Relaxed surfaces of MoNi2 (Immm)

Miller indices refer to the conventional cell with roughly a = 2.6 Å, b = 7.8 Å, c = 3.6 Å. A slab's termination, or an adsorbate's site, needn't be the most stable one. Unless it was free, the lattice is the bulk crystal's, which may come from another functional.

A (101) slab (7 Mo and 14 Ni atoms), relaxed in r2SCAN:
21
Lattice="4.4248 0 0 -2.1701 3.8561 0 0 0 27.2569" pbc="T T F"
Mo 2.242 3.835 7.347
Ni 2.261 1.288 7.353
Ni 0.013 2.602 7.353
Ni 2.949 0.018 9.42
Mo 0.751 1.285 9.357
Ni -1.43 2.579 9.42
Ni 1.518 0.03 11.517
Ni -0.719 1.337 11.517
Mo 1.524 2.607 11.52
Mo 0.031 0.053 13.628
Ni 2.275 1.328 13.628
Ni 0.042 2.634 13.628
Ni 2.969 0.076 15.74
Mo 0.792 1.355 15.737
Ni -1.39 2.625 15.74
Ni 1.537 0.087 17.837
Ni -0.678 1.382 17.837
Mo 1.565 2.677 17.9
Mo 0.074 0.127 19.91
Ni 2.303 1.36 19.904
Ni 0.055 2.674 19.904

A (010) slab (4 Mo and 8 Ni atoms), relaxed in r2SCAN:
12
Lattice="2.5966 0 0 0 3.6347 0 0 0 28.6286" pbc="T T F"
Ni 0 0 7.391
Mo 1.298 1.817 8.579
Ni 0 0 9.917
Ni 1.298 1.817 11.104
Mo 0 0 12.406
Ni 1.298 1.817 13.698
Ni 0 0 14.931
Mo 1.298 1.817 16.223
Ni 0 0 17.525
Ni 1.298 1.817 18.712
Mo 0 0 20.049
Ni 1.298 1.817 21.238

A (031) slab (8 Mo and 16 Ni atoms), relaxed in r2SCAN:
24
Lattice="2.5966 0 0 1.2983 6.657 0 0 0 29.2142" pbc="T T F"
Ni 2.597 2.969 7.312
Ni 1.298 5.115 7.344
Mo 1.298 0.724 7.396
Ni 2.597 1.429 9.448
Mo 1.298 3.664 9.37
Ni 2.597 5.901 9.365
Ni 1.298 2.227 11.467
Ni 2.597 4.415 11.483
Mo 1.298 6.643 11.481
Ni 1.298 5.207 13.54
Ni 1.298 0.742 13.583
Mo 2.597 2.976 13.569
Ni 2.597 1.531 15.632
Mo 2.597 5.954 15.646
Ni 1.298 3.724 15.674
Ni 2.597 0.046 17.748
Mo 1.298 2.287 17.734
Ni 2.597 4.515 17.731
Ni 1.298 0.845 19.767
Ni 2.597 3.03 19.849
Mo 1.298 5.266 19.844
Mo 2.597 1.549 21.818
Ni 1.298 3.816 21.87
Ni 2.597 5.962 21.902

A (051) slab (10 Mo and 20 Ni atoms), relaxed in r2SCAN:
30
Lattice="2.5966 0 0 1.2983 9.857 0 0 0 28.2352" pbc="T T F"
Ni 2.597 1.947 7.401
Mo 2.597 9.682 7.884
Ni 1.298 7.462 8.295
Ni 2.597 5.346 8.705
Mo 1.298 3.172 9.173
Ni 2.597 0.965 9.738
Ni 2.597 8.659 10.112
Mo 1.298 6.475 10.568
Ni 2.597 4.315 11.106
Ni 1.298 2.188 11.515
Mo 1.298 9.849 12.014
Ni 2.597 7.667 12.483
Ni 1.298 5.526 12.917
Mo 2.597 3.352 13.42
Ni 1.298 1.177 13.908
Ni 1.298 8.875 14.328
Mo 2.597 6.7 14.815
Ni 1.298 4.526 15.318
Ni 2.597 2.385 15.753
Mo 1.298 0.203 16.221
Ni 1.298 7.864 16.721
Ni 2.597 5.737 17.129
Mo 1.298 3.578 17.667
Ni 2.597 1.393 18.123
Ni 2.597 9.088 18.497
Mo 1.298 6.88 19.062
Ni 2.597 4.706 19.531
Ni 1.298 2.59 19.94
Mo 2.597 0.37 20.351
Ni 2.597 8.105 20.834
